Relaxed structures from a DFT study of a vacancy of S beside a vacancy of S in the same plane in free-standing monolayer 1T-ZrS2

They can include metastable forms and reference structures, such as a clean host or a free molecule. Learned potentials proposed many of the starting structures, and made any amorphous part.

A slab (S70Zr36), relaxed in rev-vdW-DF2:
106
Lattice="21.9866 0 0 -10.9933 19.041 0 0 0 19" pbc="T T F"
S 20.155 0.792 7.678
S 18.093 4.363 7.678
S 16.413 1.012 7.908
S 14.525 4.297 8.005
S 16.316 7.543 7.986
S 11.027 16.704 7.987
S 7.32 16.775 8.006
S 12.763 1.062 8.071
S -0.027 16.908 8.132
S 3.638 16.866 8.072
S 5.48 1.123 8.238
S 9.127 1.081 8.183
S 10.941 4.28 8.17
S 12.777 7.454 8.2
S 0.05 10.529 8.239
S -3.647 10.556 8.193
S 14.635 10.592 8.22
S -5.507 13.744 8.211
S -1.826 13.732 8.176
S 1.836 13.709 8.183
S 5.513 13.68 8.172
S 9.18 13.683 8.201
S 12.827 13.723 8.221
S -3.677 16.939 8.176
S -7.339 16.95 8.192
S 3.733 4.334 8.33
S 7.33 4.277 8.262
S 1.956 7.412 8.33
S 5.554 7.437 8.336
S 9.164 7.433 8.263
S 3.705 10.555 8.264
S 7.355 10.566 8.264
S 10.993 10.577 8.263
S 1.744 1.298 8.354
S -1.667 7.206 8.355
Zr 19.702 2.911 8.724
Zr 18.039 6.482 9.223
Zr 10.97 18.726 9.223
Zr 16.303 3.152 9.318
Zr 7.218 18.889 9.318
Zr 12.76 3.151 9.549
Zr 5.445 15.82 9.549
Zr 3.607 19.007 9.463
S -0.35 4.028 9.642
Zr 14.523 6.344 9.607
Zr -1.832 9.525 9.638
Zr -3.647 12.708 9.631
Zr 9.092 15.751 9.608
Zr -5.474 15.874 9.631
Zr -1.829 15.868 9.633
Zr 1.806 15.857 9.589
Zr -7.324 19.038 9.638
Zr -3.658 19.035 9.649
Zr -0.021 19.022 9.589
Zr 9.201 3.166 9.677
Zr 10.967 6.354 9.705
Zr 12.805 9.528 9.727
Zr -5.54 9.598 9.692
Zr -0.001 12.701 9.65
Zr 3.679 12.73 9.678
Zr 7.323 12.666 9.706
Zr 10.991 12.671 9.728
Zr 14.655 12.691 9.685
Zr -9.114 15.79 9.692
Zr 5.655 3.187 9.773
Zr 2.163 3.319 9.822
Zr 7.405 6.377 9.786
Zr 0.293 6.558 9.822
Zr 9.185 9.533 9.765
Zr 1.924 9.649 9.774
Zr 5.562 9.569 9.786
Zr 3.861 6.459 9.911
S 18.436 2.181 10.618
S 16.586 5.245 10.818
S 9.173 18.087 10.818
S 14.713 2.102 10.922
S 5.513 18.036 10.922
S -3.707 8.297 10.961
S -9.324 18.027 10.961
S 1.856 17.996 11.01
S 11.031 2.081 11.094
S 12.861 5.23 11.098
S 14.671 8.407 11.11
S -5.48 11.633 11.143
S -1.84 11.593 11.1
S -7.322 14.824 11.143
S -3.671 14.805 11.104
S -0.004 14.814 11.093
S 10.953 14.847 11.111
S 3.654 14.858 11.094
S 7.296 14.868 11.099
S -5.537 17.996 11.099
S -1.829 17.976 11.092
S 3.696 2.096 11.248
S 7.38 2.07 11.188
S 9.216 5.25 11.191
S 11.016 8.444 11.201
S 0 8.497 11.248
S 7.365 8.482 11.247
S 12.839 11.643 11.171
S 1.819 11.702 11.188
S 5.492 11.701 11.192
S 9.158 11.663 11.201
S 5.604 5.276 11.291
S 1.989 5.378 11.322
S 3.708 8.56 11.292
